Relaxed structures: Fm-3m TaN(100) on Amm2 BaTiO3(100)

8 cells of TaN(100) on 5 of BaTiO3(100), with [010] along [031]; the film is strained by +2.4% and +2.1% in the plane and −0.6% along its normal. The learned potential PET-MAD placed the film on the substrate, for up to three pairs of terminations. DFT then relaxed up to 6 Å on each side of the interface, with the rest of the substrate held and the rest of the film rigid, and the same atoms of each slab alone.

The interface (25 Ba, 48 N, 75 O, 48 Ta and 25 Ti atoms), relaxed in r2SCAN+rVV10:
221
Lattice="-8.0162 4.0134 0 -4.0345 -8.0268 0 0 0 44.8" pbc="T T F"
O -5.98 -5.962 6.802
Ba -8.033 -4.016 6.849
Ba -4.02 -4.016 6.849
O -9.983 -1.949 6.802
O -5.97 -1.949 6.802
O -1.956 -1.949 6.802
Ba -8.022 -0.002 6.849
Ba -4.009 -0.002 6.849
O -5.959 2.065 6.802
Ba -8.012 4.011 6.849
Ti -6.064 -6.054 8.694
O -7.977 -5.98 8.708
O -3.964 -5.98 8.708
O -10.003 -3.945 8.708
O -5.99 -3.945 8.708
Ti -10.067 -2.04 8.694
O -7.966 -1.967 8.708
Ti -6.053 -2.04 8.694
O -3.953 -1.967 8.708
Ti -2.04 -2.04 8.694
O -9.992 0.068 8.708
O -5.979 0.068 8.708
O -1.966 0.068 8.708
O -7.956 2.046 8.708
Ti -6.043 1.973 8.694
O -5.981 -5.965 10.736
Ba -12.045 -4.01 10.745
Ba -8.031 -4.01 10.745
Ba -4.018 -4.01 10.745
O -9.984 -1.951 10.736
O -5.971 -1.951 10.736
O -1.958 -1.951 10.736
Ba -8.021 0.003 10.745
Ba -4.007 0.003 10.745
O -5.96 2.062 10.736
Ti -6.077 -6.061 12.707
O -7.961 -5.971 12.707
O -3.948 -5.971 12.707
O -9.995 -3.932 12.707
O -5.982 -3.932 12.707
Ti -10.08 -2.048 12.707
O -7.951 -1.958 12.707
Ti -6.067 -2.048 12.707
O -3.937 -1.958 12.707
Ti -2.054 -2.048 12.707
O -9.985 0.081 12.707
O -5.971 0.081 12.707
O -1.958 0.081 12.707
Ti -6.056 1.965 12.707
O -7.94 2.055 12.707
O -5.981 -5.965 14.692
Ba -12.045 -4.008 14.692
Ba -8.032 -4.008 14.692
Ba -4.019 -4.008 14.692
O -9.984 -1.952 14.692
O -5.97 -1.952 14.692
O -1.957 -1.952 14.692
Ba -8.022 0.005 14.692
Ba -4.008 0.005 14.692
O -5.96 2.062 14.692
Ti -6.077 -6.061 16.678
O -7.961 -5.971 16.678
O -3.948 -5.971 16.678
O -9.995 -3.932 16.678
O -5.982 -3.932 16.678
Ti -10.08 -2.048 16.678
O -7.951 -1.958 16.678
Ti -6.067 -2.048 16.678
O -3.937 -1.958 16.678
Ti -2.054 -2.048 16.678
O -9.985 0.081 16.678
O -5.971 0.081 16.678
O -1.958 0.081 16.678
Ti -6.056 1.965 16.678
O -7.94 2.055 16.678
O -5.981 -5.965 18.664
Ba -12.045 -4.008 18.664
Ba -8.032 -4.008 18.664
Ba -4.019 -4.008 18.664
O -9.984 -1.952 18.664
O -5.97 -1.952 18.664
O -1.957 -1.952 18.664
Ba -8.022 0.005 18.664
Ba -4.008 0.005 18.664
O -5.96 2.062 18.664
Ti -9.997 -1.99 20.55
Ti -6.045 -6.043 20.591
Ti -6.002 -1.995 20.61
O -4.011 -1.962 20.649
O -1.979 0.037 20.628
Ti -6.01 2.002 20.583
O -7.958 -5.983 20.689
O -3.948 -5.978 20.653
O -9.99 -3.94 20.657
O -5.99 -3.948 20.725
O -7.988 -1.978 20.666
Ti -2.066 -1.963 20.67
O -9.968 0.026 20.656
O -5.965 0.089 20.693
O -7.941 2.05 20.702
Ba -12.042 -3.998 22.463
Ba -3.908 -4.014 22.496
Ba -8.001 -4.013 22.589
Ba -8.021 0.031 22.579
O -5.879 -6.18 22.685
O -2.164 -1.965 22.651
O -5.895 2.187 22.711
O -6.064 -1.826 22.757
O -9.947 -1.951 22.889
Ba -4.05 0.084 22.857
O -5.836 -4.064 24.147
O -8.125 2.047 24.253
Ti -5.64 -6.126 24.52
Ti -6.032 -2.397 24.536
Ti -6.424 2.329 24.48
Ti -2.118 -2.099 24.711
Ti -9.899 -1.876 24.758
O -4.209 -1.834 24.846
O -3.81 -5.399 24.948
O -10.465 -3.809 24.942
O -7.964 -2.433 24.938
O -1.789 -0.116 24.893
O -9.42 0.008 24.891
O -7.299 -5.874 25.079
O -5.736 0.767 25.058
N -5.782 -3.568 26.77
N -2.77 -2.874 26.845
Ta -1.769 -0.683 26.944
N -8.857 -4.843 26.977
Ta -4.062 -4.827 26.967
Ta -7.8 -2.832 27.027
N -9.852 -1.774 26.974
Ta -4.517 -1.725 26.977
N -6.781 -0.828 26.992
Ta -8.857 0.419 26.959
N -7.674 2.246 26.974
N -4.821 -6.78 27.079
Ta -6.912 -5.58 27.06
Ta -10.632 -3.845 27.065
N -3.716 0.308 27.086
Ta -5.74 1.023 27.081
Ta -5.762 -3.833 29.02
Ta -2.639 -2.693 29.042
N -3.631 -4.702 29.079
Ta -9.747 -1.911 29.145
N -4.739 -1.867 29.137
Ta -6.619 -0.666 29.134
N -1.792 -0.607 29.138
N -8.741 0.099 29.096
Ta -4.861 -6.56 29.209
N -6.945 -5.803 29.21
Ta -8.838 -4.598 29.168
N -10.991 -3.802 29.178
N -7.628 -2.642 29.16
Ta -3.919 0.208 29.228
N -5.782 1.454 29.199
Ta -7.918 2.208 29.161
N -5.848 -3.559 31.217
N -2.965 -2.8 31.217
N -4.718 -6.974 31.305
N -8.719 -4.936 31.298
Ta -3.95 -4.814 31.261
Ta -10.616 -3.659 31.29
Ta -7.97 -2.78 31.311
Ta -4.831 -1.578 31.323
N -9.849 -1.511 31.258
Ta -1.649 -0.955 31.297
N -6.98 -0.773 31.275
N -3.525 0.311 31.321
Ta -8.838 0.453 31.285
Ta -5.667 1.08 31.287
N -7.526 2.329 31.294
Ta -6.563 -5.692 31.353
Ta -4.836 -6.808 33.391
Ta -8.844 -4.801 33.391
Ta -5.832 -3.798 33.391
Ta -2.819 -2.795 33.391
Ta -9.84 -1.791 33.391
Ta -6.827 -0.788 33.391
Ta -3.814 0.216 33.391
Ta -7.823 2.222 33.391
N -6.858 -5.809 33.515
N -3.845 -4.806 33.515
N -10.866 -3.803 33.515
N -7.854 -2.799 33.515
N -4.841 -1.796 33.515
N -1.828 -0.793 33.515
N -8.849 0.211 33.515
N -5.836 1.214 33.515
N -4.663 -6.739 35.553
N -8.671 -4.732 35.553
N -5.658 -3.729 35.553
N -2.646 -2.726 35.553
N -9.667 -1.722 35.553
N -6.654 -0.719 35.553
N -3.641 0.284 35.553
N -7.649 2.291 35.553
Ta -6.669 -5.743 35.747
Ta -3.656 -4.74 35.747
Ta -10.677 -3.736 35.747
Ta -7.665 -2.733 35.747
Ta -4.652 -1.73 35.747
Ta -1.639 -0.726 35.747
Ta -8.66 0.277 35.747
Ta -5.647 1.28 35.747
Ta -4.821 -6.821 37.668
Ta -8.829 -4.814 37.668
Ta -5.816 -3.811 37.668
Ta -2.803 -2.807 37.668
Ta -9.824 -1.804 37.668
Ta -6.811 -0.801 37.668
Ta -3.799 0.203 37.668
Ta -7.807 2.209 37.668
N -6.819 -5.812 38.002
N -3.806 -4.809 38.002
N -10.827 -3.806 38.002
N -7.814 -2.802 38.002
N -4.802 -1.799 38.002
N -1.789 -0.796 38.002
N -8.81 0.208 38.002
N -5.797 1.211 38.002

The strained slab of Fm-3m TaN(100) alone (48 N and 48 Ta atoms), relaxed in r2SCAN+rVV10:
96
Lattice="-8.0162 4.0134 0 -4.0345 -8.0268 0 0 0 25.6" pbc="T T F"
N -4.697 -6.711 7.095
N -8.697 -4.707 7.06
N -3.716 0.383 7.209
N -7.719 2.397 7.18
N -5.725 -3.617 7.263
N -2.717 -2.646 7.257
N -9.731 -1.627 7.279
N -6.737 -0.622 7.305
Ta -6.666 -5.69 7.533
Ta -3.786 -4.798 7.529
Ta -10.674 -3.703 7.528
Ta -7.813 -2.804 7.521
Ta -4.634 -1.61 7.539
Ta -1.688 -0.576 7.513
Ta -8.658 0.442 7.538
Ta -5.688 1.459 7.507
Ta -8.8 -4.562 9.436
Ta -4.788 -6.553 9.45
Ta -5.88 -3.715 9.53
Ta -2.885 -2.474 9.488
Ta -9.898 -1.712 9.537
Ta -6.901 -0.461 9.505
Ta -3.739 0.188 9.502
Ta -7.748 2.204 9.487
N -6.894 -5.762 9.569
N -3.776 -4.5 9.581
N -10.903 -3.752 9.563
N -7.79 -2.501 9.572
N -5.009 -1.673 9.577
N -1.603 -0.587 9.556
N -9.015 0.324 9.573
N -5.614 1.398 9.551
N -4.84 -6.677 11.628
N -8.845 -4.668 11.614
N -2.722 -2.726 11.647
N -3.562 0.442 11.642
N -7.575 2.448 11.634
Ta -6.752 -5.491 11.723
Ta -3.618 -4.786 11.747
N -5.532 -3.601 11.662
Ta -10.758 -3.488 11.722
Ta -7.631 -2.785 11.744
N -9.537 -1.594 11.668
Ta -4.64 -1.551 11.735
N -6.732 -0.716 11.659
Ta -8.654 0.459 11.73
Ta -1.643 -0.748 11.755
Ta -5.642 1.272 11.757
Ta -5 -6.694 13.78
Ta -9.008 -4.688 13.78
Ta -5.995 -3.684 13.78
Ta -2.982 -2.681 13.78
Ta -10.003 -1.677 13.78
Ta -6.991 -0.674 13.78
Ta -3.978 0.329 13.78
Ta -7.986 2.336 13.78
N -7.022 -5.696 13.904
N -4.009 -4.692 13.904
N -11.03 -3.689 13.904
N -8.017 -2.686 13.904
N -5.004 -1.682 13.904
N -1.992 -0.679 13.904
N -9.012 0.324 13.904
N -6 1.328 13.904
N -4.826 -6.625 15.941
N -8.834 -4.619 15.941
N -5.822 -3.615 15.941
N -2.809 -2.612 15.941
N -9.83 -1.609 15.941
N -6.817 -0.605 15.941
N -3.805 0.398 15.941
N -7.813 2.405 15.941
Ta -6.833 -5.629 16.136
Ta -3.82 -4.626 16.136
Ta -10.841 -3.623 16.136
Ta -7.828 -2.619 16.136
Ta -4.815 -1.616 16.136
Ta -1.803 -0.613 16.136
Ta -8.823 0.391 16.136
Ta -5.811 1.394 16.136
Ta -4.984 -6.707 18.057
Ta -8.992 -4.7 18.057
Ta -5.979 -3.697 18.057
Ta -2.967 -2.694 18.057
Ta -9.988 -1.69 18.057
Ta -6.975 -0.687 18.057
Ta -3.962 0.316 18.057
Ta -7.97 2.323 18.057
N -6.982 -5.699 18.39
N -3.969 -4.695 18.39
N -10.99 -3.692 18.39
N -7.978 -2.689 18.39
N -4.965 -1.685 18.39
N -1.952 -0.682 18.39
N -8.973 0.321 18.39
N -5.96 1.325 18.39

The interface (25 Ba, 48 N, 75 O, 48 Ta and 25 Ti atoms), relaxed in r2SCAN+rVV10:
221
Lattice="-8.0162 4.0134 0 -4.0345 -8.0268 0 0 0 46.08" pbc="T T F"
O -7.891 -5.929 7.038
O -3.878 -5.929 7.038
O -9.95 -3.867 7.039
O -5.936 -3.867 7.039
O -7.881 -1.916 7.038
O -3.867 -1.916 7.038
O -9.939 0.146 7.039
O -5.926 0.146 7.039
O -1.912 0.146 7.039
O -7.87 2.098 7.038
Ti -6.092 -6.077 7.158
Ti -10.095 -2.063 7.158
Ti -6.081 -2.063 7.158
Ti -2.068 -2.063 7.158
Ti -6.071 1.95 7.158
O -5.973 -5.959 9.037
Ba -12.042 -4.007 8.956
Ba -8.029 -4.007 8.956
Ba -4.016 -4.007 8.956
O -9.976 -1.945 9.037
O -5.963 -1.945 9.037
O -1.949 -1.945 9.037
Ba -8.018 0.006 8.956
Ba -4.005 0.006 8.956
O -5.952 2.068 9.037
Ti -6.096 -6.079 11.04
O -7.94 -5.962 11.024
O -3.927 -5.962 11.024
O -9.984 -3.913 11.024
O -5.971 -3.913 11.024
Ti -10.099 -2.066 11.04
Ti -6.086 -2.066 11.04
Ti -2.073 -2.066 11.04
O -7.93 -1.949 11.024
O -3.916 -1.949 11.024
O -9.974 0.1 11.024
O -5.96 0.1 11.024
O -1.947 0.1 11.024
Ti -6.075 1.947 11.04
O -7.919 2.064 11.024
O -5.981 -5.965 13.005
Ba -12.045 -4.008 13.005
Ba -8.032 -4.008 13.005
Ba -4.019 -4.008 13.005
O -9.984 -1.952 13.005
O -5.97 -1.952 13.005
O -1.957 -1.952 13.005
Ba -8.022 0.005 13.005
Ba -4.008 0.005 13.005
O -5.96 2.062 13.005
Ti -6.077 -6.061 14.991
O -7.961 -5.971 14.991
O -3.948 -5.971 14.991
O -9.995 -3.932 14.991
O -5.982 -3.932 14.991
Ti -10.08 -2.048 14.991
O -7.951 -1.958 14.991
Ti -6.067 -2.048 14.991
O -3.937 -1.958 14.991
Ti -2.054 -2.048 14.991
O -9.985 0.081 14.991
O -5.971 0.081 14.991
O -1.958 0.081 14.991
Ti -6.056 1.965 14.991
O -7.94 2.055 14.991
O -5.981 -5.965 16.977
Ba -12.045 -4.008 16.977
Ba -8.032 -4.008 16.977
Ba -4.019 -4.008 16.977
O -9.984 -1.952 16.977
O -5.97 -1.952 16.977
O -1.957 -1.952 16.977
Ba -8.022 0.005 16.977
Ba -4.008 0.005 16.977
O -5.96 2.062 16.977
Ti -6.077 -6.061 18.962
O -7.961 -5.971 18.962
O -3.948 -5.971 18.962
O -9.995 -3.932 18.962
O -5.982 -3.932 18.962
Ti -10.08 -2.048 18.962
O -7.951 -1.958 18.962
Ti -6.067 -2.048 18.962
O -3.937 -1.958 18.962
Ti -2.054 -2.048 18.962
O -9.985 0.081 18.962
O -5.971 0.081 18.962
O -1.958 0.081 18.962
Ti -6.056 1.965 18.962
O -7.94 2.055 18.962
O -5.983 -5.938 20.931
Ba -12.045 -4.008 20.944
Ba -8.064 -4.037 20.947
Ba -3.977 -4.044 20.947
O -9.954 -1.954 20.93
O -1.991 -1.952 20.935
Ba -8.052 0.054 20.945
Ba -3.962 0.053 20.946
O -5.961 2.023 20.931
O -5.972 -1.958 20.955
Ti -6.01 -1.993 22.756
O -7.972 -5.976 22.972
Ti -6.052 -6.045 23.025
O -3.949 -5.989 22.955
O -10.005 -3.982 22.954
O -1.987 -3.948 22.973
Ti -10.078 -2.03 23.017
O -7.89 -1.963 23.039
Ti -2.031 -2.024 23.029
O -1.963 0.077 22.966
O -7.971 2.039 22.968
Ti -6.03 2.018 23.03
O -5.961 -3.872 23.05
O -4.026 -1.945 23.054
O -5.97 -0.016 23.052
O -9.964 -1.989 24.848
O -5.95 -5.934 24.862
Ba -12.041 -4.007 24.883
Ba -7.968 -3.996 24.93
O -1.995 -1.932 24.857
Ba -8.036 -0.024 24.887
O -5.961 2.032 24.855
Ba -3.997 -3.968 24.982
Ba -4.027 0.036 24.957
O -6.014 -2.01 25.873
N -8.136 -1.097 27.715
N -2.156 0.838 27.742
N -3.163 -5.988 27.836
Ta -6.186 -1.904 27.772
N -7.121 -4.087 27.947
N -8.995 1.964 27.87
N -4.026 -3.054 28.019
N -5.048 -0.071 27.966
N -6.093 3.006 28.028
Ta -5.212 -5.281 28.172
Ta -9.288 -2.983 28.197
Ta -2.911 -1.165 28.209
Ta -9.961 -0.081 28.204
Ta -0.128 0.042 28.246
Ta -7.129 0.874 28.217
Ta -4.011 1.925 28.226
N -6.054 -2.166 30.095
Ta -7.999 -1.003 30.079
Ta -2.15 1.052 30.117
N -4.937 -4.968 30.197
Ta -7.052 -4.176 30.207
N -8.903 -2.985 30.215
Ta -3.969 -2.949 30.207
Ta -11.076 -2.132 30.167
Ta -1.223 -2.072 30.177
N -3.199 -0.848 30.234
Ta -5.267 -0.062 30.213
N -7.16 1.185 30.246
Ta -10.168 -4.857 30.252
N -10.101 -0.153 30.25
N -0.23 -0.078 30.27
N -4.27 1.958 30.262
N -3.201 -5.817 32.298
N -7.194 -3.787 32.341
N -4.299 -3.073 32.35
Ta -6.142 -1.82 32.339
N -8.278 -1.055 32.263
N -4.872 0.064 32.341
N -1.999 0.821 32.273
N -8.89 2.052 32.316
Ta -7.914 -5.971 32.4
Ta -5.326 -5.075 32.352
Ta -11.955 -3.955 32.425
Ta -2.142 -3.841 32.41
Ta -9.306 -3.045 32.381
Ta -3.004 -1.17 32.386
Ta -7.017 0.797 32.38
N -6.018 2.812 32.371
Ta -3.221 -6.116 34.448
Ta -7.229 -4.109 34.448
Ta -4.216 -3.106 34.448
Ta -1.204 -2.103 34.448
Ta -8.224 -1.099 34.448
Ta -5.212 -0.096 34.448
Ta -2.199 0.907 34.448
Ta -6.207 2.914 34.448
N -5.243 -5.118 34.572
N -2.23 -4.114 34.572
N -9.251 -3.111 34.572
N -6.238 -2.107 34.572
N -3.225 -1.104 34.572
N -0.213 -0.101 34.572
N -7.234 0.903 34.572
N -4.221 1.906 34.572
N -3.048 -6.047 36.61
N -7.056 -4.04 36.61
N -4.043 -3.037 36.61
N -1.03 -2.034 36.61
N -8.051 -1.03 36.61
N -5.038 -0.027 36.61
N -2.026 0.976 36.61
N -6.034 2.983 36.61
Ta -5.054 -5.051 36.804
Ta -2.041 -4.048 36.804
Ta -9.062 -3.044 36.804
Ta -6.049 -2.041 36.804
Ta -3.037 -1.038 36.804
Ta -0.024 -0.034 36.804
Ta -7.045 0.969 36.804
Ta -4.032 1.972 36.804
Ta -3.205 -6.129 38.725
Ta -7.213 -4.122 38.725
Ta -4.201 -3.119 38.725
Ta -1.188 -2.115 38.725
Ta -8.209 -1.112 38.725
Ta -5.196 -0.109 38.725
Ta -2.183 0.895 38.725
Ta -6.191 2.901 38.725
N -5.203 -5.12 39.059
N -2.191 -4.117 39.059
N -9.212 -3.114 39.059
N -6.199 -2.111 39.059
N -3.186 -1.107 39.059
N -0.173 -0.104 39.059
N -7.194 0.9 39.059
N -4.182 1.903 39.059
